Relaxed structures from a DFT study of Hf on Si's site at the intrinsic stacking fault on (111) in Si (Fd-3m)

They can include metastable forms, forms that only their symmetry keeps from distorting, and reference structures, such as a clean host or a free molecule. Many lattices were held, and may come from another functional. Learned potentials proposed many of the starting structures, and made any amorphous part.

A periodic cell with the fault and a point defect at one site (1 Hf and 191 Si atoms), relaxed in r2SCAN:
192
Lattice="11.54 -6.6626 0 0 13.3252 0 0 0 25.1684" pbc="T T T"
Si 9.574 -3.225 0.006
Si 3.96 -0.016 0.006
Si 9.546 3.243 0.006
Si 1.966 3.438 0.006
Si 7.581 6.647 0.006
Si 1.994 9.905 0.006
Si 0 0.001 2.004
Si 5.769 -3.33 2.346
Si 7.693 0.001 2.349
Si 5.771 3.333 2.346
Si 0 6.662 2.346
Si 3.847 6.663 2.349
Si 9.62 -3.323 2.351
Si 3.851 -0.006 2.351
Si 1.92 3.339 2.351
Si 9.609 3.331 2.351
Si 7.689 6.657 2.351
Si 1.931 9.994 2.351
Si 1.868 -1.078 3.037
Si 0 2.157 3.037
Si 9.673 5.585 3.037
Si 7.694 -4.441 3.12
Si 5.773 -1.111 3.135
Si 9.617 -1.106 3.135
Si 3.847 2.222 3.12
Si 7.691 2.22 3.135
Si 1.923 5.556 3.135
Si 5.768 5.552 3.135
Si 0 8.884 3.12
Si 3.85 8.883 3.135
Si 1.908 -1.101 5.414
Si 0 2.204 5.414
Si 9.631 5.561 5.414
Si 7.695 -4.442 5.476
Si 5.771 -1.112 5.485
Si 9.617 -1.108 5.486
Si 3.844 2.22 5.475
Si 7.691 2.221 5.485
Si 1.922 5.555 5.485
Si 5.768 5.551 5.485
Si 0 8.887 5.475
Si 3.849 8.884 5.486
Si 9.625 -5.556 6.238
Si 3.83 -2.21 6.238
Si 1.915 1.106 6.238
Si 0 4.423 6.238
Si 7.71 4.452 6.238
Si 0 11.115 6.238
Si 7.694 -2.223 6.265
Si 5.767 1.112 6.265
Si 9.618 1.114 6.265
Si 3.845 4.44 6.265
Si 1.922 7.776 6.265
Si 5.773 7.774 6.265
Si 9.62 -5.554 8.598
Si 3.837 -2.215 8.599
Si 7.693 -2.222 8.617
Si 1.918 1.108 8.598
Si 5.768 1.111 8.617
Si 9.617 1.112 8.617
Si -0.001 4.432 8.599
Si 3.846 4.441 8.617
Si 7.701 4.447 8.599
Si 1.922 7.774 8.617
Si 5.771 7.774 8.617
Si -0.001 11.11 8.598
Si 5.763 -3.327 9.397
Si 9.617 -3.336 9.397
Si -0.001 0.001 9.397
Si 3.841 0.002 9.397
Si 7.693 0.001 9.404
Si 1.922 3.327 9.397
Si 5.776 3.336 9.397
Si 9.62 3.336 9.397
Si 0 6.656 9.397
Si 3.846 6.663 9.404
Si 7.698 6.665 9.397
Si 1.919 9.998 9.397
Si 5.767 -3.329 11.772
Si 9.617 -3.333 11.771
Si 0 0.001 11.771
Si 3.843 0.001 11.771
Si 7.693 0.001 11.777
Si 1.922 3.329 11.771
Si 5.772 3.333 11.772
Si 9.618 3.334 11.771
Si 0 6.66 11.772
Si 3.846 6.663 11.777
Si 7.696 6.664 11.771
Si 1.921 9.997 11.771
Si 9.618 -5.553 12.568
Si 3.844 -2.219 12.566
Si 7.694 -2.222 12.566
Si 1.921 1.11 12.568
Si 5.767 1.111 12.566
Si 9.617 1.113 12.566
Si -0.001 4.44 12.566
Si 3.845 4.44 12.566
Si 7.695 4.444 12.566
Si 1.921 7.776 12.566
Si 5.772 7.774 12.566
Si -0.001 11.107 12.568
Si 9.618 -5.552 14.942
Si 3.845 -2.219 14.939
Si 7.696 -2.222 14.941
Si 1.921 1.11 14.942
Si 5.767 1.11 14.941
Si 9.617 1.115 14.941
Si 0 4.441 14.939
Si 3.844 4.44 14.941
Si 7.695 4.443 14.939
Si 1.923 7.777 14.941
Si 5.773 7.772 14.941
Si 0 11.107 14.942
Si 5.769 -3.33 15.726
Si 9.62 -3.333 15.735
Si 0 0.001 15.737
Si 3.843 -0.001 15.734
Si 7.693 0.001 15.726
Si 1.92 3.33 15.734
Si 5.771 3.333 15.726
Si 9.617 3.336 15.734
Si 0 6.663 15.726
Si 3.847 6.663 15.726
Si 7.697 6.662 15.735
Si 1.923 9.999 15.734
Si 5.767 -3.329 18.08
Si 9.62 -3.335 18.093
Si 0 0.001 18.095
Si 3.841 -0.001 18.092
Si 7.693 0.001 18.08
Si 1.92 3.328 18.092
Si 5.773 3.334 18.08
Si 9.618 3.337 18.092
Si 0 6.66 18.08
Si 3.847 6.663 18.08
Si 7.699 6.662 18.093
Si 1.922 10 18.092
Si 7.69 -4.439 18.867
Si 1.917 -1.106 18.896
Si 5.769 -1.109 18.866
Si 9.617 -1.111 18.866
Si 0 2.214 18.896
Si 3.851 2.224 18.867
Si 7.695 2.222 18.866
Si 1.924 5.551 18.866
Si 5.771 5.554 18.866
Si 9.624 5.557 18.896
Si 0 8.88 18.867
Si 3.845 8.885 18.866
Si 7.68 -4.433 21.221
Si 5.77 -1.108 21.22
Si 9.616 -1.111 21.22
Si 3.86 2.229 21.221
Si 7.695 2.222 21.22
Si 1.924 5.552 21.22
Si 5.771 5.554 21.22
Si 0 8.869 21.221
Si 3.845 8.884 21.22
Si 1.921 -1.108 21.267
Si 0 2.218 21.267
Si 9.62 5.555 21.267
Si 3.853 -2.223 22.016
Si 7.691 -2.213 22.013
Si 5.778 1.111 22.013
Si 9.613 1.105 22.013
Si 0 4.45 22.016
Si 3.85 4.449 22.013
Si 7.688 4.439 22.016
Si 1.928 7.768 22.013
Si 5.763 7.773 22.013
Si 9.588 -5.535 22.055
Si 1.952 1.128 22.055
Si 0 11.072 22.055
Si 9.354 -5.4 24.426
Si 3.854 -2.225 24.366
Si 7.656 -2.179 24.366
Hf 0.001 0.001 24.381
Si 5.824 1.124 24.366
Si 9.601 1.059 24.366
Si 2.187 1.264 24.426
Si 7.685 4.438 24.366
Si -0.001 4.452 24.366
Si 3.884 4.483 24.366
Si 1.94 7.721 24.366
Si 5.717 7.786 24.366
Si 0 10.801 24.426
Si 5.771 -3.33 25.16
Si 7.694 0.001 25.165
Si 5.77 3.332 25.16
Si 0 6.664 25.16
Si 3.847 6.664 25.165

A periodic cell with the fault and a point defect at one site (1 Hf and 191 Si atoms), relaxed in r2SCAN:
192
Lattice="11.54 -6.6626 0 0 13.3252 0 0 0 25.1684" pbc="T T T"
Si 5.769 -3.33 2.334
Si 9.614 -3.331 2.337
Si 3.852 0.003 2.337
Si 7.696 0 2.337
Si 1.93 3.331 2.337
Si 5.775 3.332 2.333
Si 9.621 3.327 2.337
Si 0.002 6.658 2.334
Si 3.849 6.662 2.337
Si 7.693 6.665 2.337
Si 1.924 9.989 2.337
Si 0.003 -0.001 2.573
Si 7.692 -4.44 3.121
Si 5.773 -1.11 3.123
Si 9.619 -1.111 3.123
Si 3.853 2.222 3.122
Si 7.696 2.22 3.123
Si 1.926 5.551 3.123
Si 5.772 5.552 3.123
Si 0.002 8.878 3.122
Si 3.849 8.882 3.123
Si 1.958 -1.13 3.167
Si 0.002 2.257 3.167
Si 9.588 5.534 3.168
Si 7.695 -4.442 5.477
Si 1.949 -1.125 5.511
Si 5.774 -1.113 5.48
Si 9.619 -1.109 5.48
Si 0.002 2.247 5.511
Si 3.85 2.221 5.477
Si 7.693 2.22 5.48
Si 5.77 5.55 5.48
Si 9.595 5.538 5.511
Si 1.925 5.554 5.48
Si 0.002 8.882 5.477
Si 3.851 8.882 5.48
Si 9.618 -5.552 6.263
Si 3.866 -2.231 6.286
Si 7.697 -2.221 6.262
Si 1.927 1.111 6.262
Si 5.772 1.108 6.262
Si 9.617 1.111 6.262
Si 3.847 4.442 6.262
Si 7.679 4.432 6.286
Si 0.002 4.461 6.286
Si 1.927 7.774 6.262
Si 5.773 7.771 6.262
Si 0.002 11.102 6.262
Si 9.617 -5.552 8.615
Si 3.857 -2.226 8.632
Si 7.696 -2.221 8.615
Si 1.925 1.111 8.615
Si 5.771 1.109 8.615
Si 9.618 1.111 8.615
Si 3.847 4.441 8.615
Si 7.686 4.436 8.632
Si 0.001 4.452 8.632
Si 1.925 7.773 8.615
Si 5.772 7.772 8.615
Si 0.001 11.103 8.615
Si 5.779 -3.336 9.411
Si 9.618 -3.331 9.404
Si 0.002 0 9.401
Si 3.849 0 9.404
Si 7.695 0 9.402
Si 1.925 3.332 9.404
Si 5.765 3.327 9.412
Si 9.618 3.33 9.404
Si 0.002 6.67 9.411
Si 3.848 6.662 9.402
Si 7.694 6.662 9.404
Si 1.925 9.993 9.404
Si 5.775 -3.333 11.779
Si 9.617 -3.332 11.773
Si 0.001 0 11.772
Si 3.848 0.001 11.773
Si 7.695 0 11.773
Si 1.926 3.331 11.773
Si 5.769 3.329 11.779
Si 9.619 3.331 11.773
Si 0.002 6.666 11.779
Si 3.848 6.662 11.773
Si 7.695 6.664 11.773
Si 1.924 9.993 11.773
Si 9.618 -5.553 12.564
Si 3.847 -2.221 12.559
Si 7.696 -2.22 12.566
Si 1.924 1.11 12.565
Si 5.771 1.108 12.566
Si 9.616 1.111 12.566
Si 0.001 4.441 12.559
Si 3.847 4.443 12.566
Si 7.695 4.442 12.559
Si 1.926 7.774 12.566
Si 5.771 7.771 12.566
Si 0.001 11.105 12.565
Si 9.618 -5.553 14.935
Si 3.845 -2.219 14.926
Si 7.695 -2.22 14.935
Si 1.925 1.11 14.935
Si 5.772 1.11 14.935
Si 9.618 1.11 14.935
Si 0.002 4.438 14.927
Si 3.848 4.442 14.936
Si 7.698 4.443 14.927
Si 1.926 7.772 14.935
Si 5.771 7.773 14.935
Si 0.002 11.105 14.935
Si 5.766 -3.328 15.713
Si 9.619 -3.331 15.719
Si 0.002 0 15.725
Si 3.849 -0.001 15.72
Si 7.695 0 15.724
Si 1.924 3.332 15.72
Si 5.777 3.334 15.713
Si 9.618 3.332 15.72
Si 0.002 6.656 15.713
Si 3.848 6.663 15.724
Si 7.695 6.662 15.72
Si 1.926 9.994 15.72
Si 5.761 -3.325 18.061
Si 9.617 -3.331 18.071
Si 0.002 0 18.078
Si 3.85 0.001 18.071
Si 7.695 0 18.077
Si 1.926 3.332 18.072
Si 5.783 3.337 18.061
Si 9.618 3.329 18.072
Si 0.002 6.649 18.061
Si 3.848 6.662 18.077
Si 7.694 6.663 18.071
Si 1.925 9.992 18.071
Si 7.682 -4.434 18.833
Si 3.863 2.229 18.832
Si 0.002 8.867 18.833
Si 1.927 -1.112 18.857
Si 5.771 -1.11 18.858
Si 9.618 -1.112 18.858
Si 0.002 2.222 18.858
Si 7.697 2.221 18.859
Si 1.926 5.55 18.858
Si 5.773 5.553 18.858
Si 9.617 5.551 18.858
Si 3.847 8.884 18.858
Si 7.676 -4.431 21.177
Si 1.931 -1.114 21.212
Si 5.773 -1.11 21.214
Si 9.618 -1.111 21.214
Si 0.002 2.226 21.212
Si 3.868 2.231 21.177
Si 7.696 2.219 21.215
Si 9.614 5.549 21.212
Si 1.927 5.552 21.214
Si 5.771 5.552 21.214
Si 0.002 8.861 21.177
Si 3.848 8.882 21.214
Si 9.593 -5.538 21.95
Si 1.952 1.125 21.95
Si 0.003 11.074 21.95
Si 3.852 -2.223 22
Si 7.695 -2.222 22
Si 5.773 1.111 22
Si 9.619 1.109 22
Si 0.002 4.444 22
Si 3.85 4.441 22
Si 7.693 4.44 22
Si 1.925 7.772 22
Si 5.772 7.773 21.999
Si 9.438 -5.448 24.277
Si 2.105 1.213 24.278
Si 0.003 10.897 24.278
Si 3.851 -2.223 24.355
Si 7.677 -2.199 24.358
Si 5.801 1.115 24.359
Si 9.61 1.083 24.359
Si 0.002 4.443 24.355
Si 7.694 4.44 24.355
Si 3.868 4.463 24.359
Si 1.936 7.745 24.359
Si 5.744 7.778 24.358
Si 5.771 -3.331 25.146
Si 9.596 -3.287 25.147
Si 3.899 -0.003 25.147
Si 7.696 -0.001 25.149
Si 5.773 3.331 25.145
Si 9.592 3.289 25.147
Si 1.949 3.375 25.148
Si 0.003 6.66 25.146
Si 3.849 6.662 25.148
Si 7.646 6.659 25.147
Si 1.953 9.951 25.147
Hf 0.001 0 25.157
